Relaxed structures: Im-3m W(110) on F-43m CuBr(110)

6 cells of W(110) on 2 of CuBr(110), with [1-1-1] along [001]; the film is strained by +2.8% and +2.8% in the plane and −2.0% along its normal. The learned potential PET-MAD placed the film on the substrate, for up to three pairs of terminations. DFT then relaxed up to 6 Å on each side of the interface, with the rest of the substrate held and the rest of the film rigid, and the same atoms of each slab alone.

The interface (Br24Cu24W36), relaxed in r2SCAN+rVV10:
84
Lattice="0 5.6236 0 -7.953 0 0 0 0 48" pbc="T T F"
Br -7.931 3.847 6.638
Br -3.954 3.847 6.638
Cu -5.94 3.304 7.903
Cu -1.964 3.304 7.903
Cu -7.935 5.019 8.681
Cu -3.959 5.019 8.681
Br -5.949 1.003 8.782
Br -1.973 1.003 8.782
Cu -5.96 2.685 10.462
Cu -1.983 2.685 10.462
Br -7.948 4.041 10.885
Br -3.971 4.041 10.885
Cu -3.976 0 12.716
Cu 0 0 12.716
Br -5.965 1.406 12.716
Br -1.988 1.406 12.716
Cu -5.965 2.812 14.704
Cu -1.988 2.812 14.704
Br -3.976 4.218 14.704
Br 0 4.218 14.704
Cu -3.976 0 16.692
Cu 0 0 16.692
Br -5.965 1.406 16.692
Br -1.988 1.406 16.692
Cu -5.965 2.812 18.68
Cu -1.988 2.812 18.68
Br -3.976 4.218 18.68
Br 0 4.218 18.68
Cu -3.976 0 20.669
Cu 0 0 20.669
Br -5.965 1.406 20.669
Br -1.988 1.406 20.669
Cu -5.965 2.812 22.657
Cu -1.988 2.812 22.657
Br -3.976 4.218 22.657
Br 0 4.218 22.657
Cu -0.077 0.094 24.545
Cu -3.989 0.218 24.485
Br -6.034 1.468 24.675
Br -1.991 1.49 24.67
Br -3.792 4.131 26.299
Cu -5.984 3.339 26.537
Br -0.25 4.164 26.551
Br -5.813 1.384 28.165
Br -2.086 1.041 28.421
Cu -1.843 3.66 28.542
Cu -4.406 4.096 28.649
Cu -6.934 4.599 28.618
W -5.754 3 30.522
W -5.661 0.196 30.553
W -0.384 1.142 30.615
W -3.014 2.211 30.585
W -2.94 4.958 30.572
W -0.36 3.954 30.663
W -1.687 0.256 32.723
W -4.344 1.188 32.706
W -6.986 2.098 32.725
W -1.713 3.054 32.735
W -4.35 4.003 32.697
W -6.976 4.917 32.727
W -5.67 0.245 34.914
W -0.365 1.183 34.917
W -3.025 2.118 34.911
W -5.67 3.058 34.91
W -0.365 3.997 34.926
W -3.026 4.929 34.916
W -1.694 0.247 37.099
W -4.345 1.184 37.099
W -6.996 2.122 37.099
W -1.694 3.059 37.099
W -4.345 3.996 37.099
W -6.996 4.934 37.099
W -5.667 0.248 39.289
W -0.365 1.185 39.289
W -3.016 2.122 39.289
W -5.667 3.059 39.289
W -0.365 3.997 39.289
W -3.016 4.934 39.289
W -1.687 0.247 41.385
W -4.338 1.184 41.385
W -6.989 2.121 41.385
W -1.687 3.059 41.385
W -4.338 3.996 41.385
W -6.989 4.933 41.385

The strained slab of Im-3m W(110) alone (W36), relaxed in r2SCAN+rVV10:
36
Lattice="0 5.6236 0 -7.953 0 0 0 0 24" pbc="T T F"
W -5.671 0.265 6.617
W -0.369 1.202 6.617
W -3.02 2.139 6.617
W -5.671 3.076 6.617
W -0.369 4.014 6.617
W -3.02 4.951 6.617
W -1.695 0.264 8.706
W -4.346 1.201 8.706
W -6.997 2.138 8.706
W -1.695 3.075 8.706
W -4.346 4.013 8.706
W -6.997 4.95 8.706
W -5.672 0.264 10.919
W -0.37 1.201 10.919
W -3.021 2.138 10.919
W -5.672 3.076 10.919
W -0.37 4.013 10.919
W -3.021 4.95 10.919
W -1.696 0.264 13.096
W -4.347 1.201 13.096
W -6.998 2.139 13.096
W -1.696 3.076 13.096
W -4.347 4.013 13.096
W -6.998 4.95 13.096
W -5.669 0.265 15.286
W -0.367 1.202 15.286
W -3.018 2.139 15.286
W -5.669 3.076 15.286
W -0.367 4.014 15.286
W -3.018 4.951 15.286
W -1.689 0.264 17.382
W -4.34 1.201 17.382
W -6.991 2.138 17.382
W -1.689 3.075 17.382
W -4.34 4.013 17.382
W -6.991 4.95 17.382
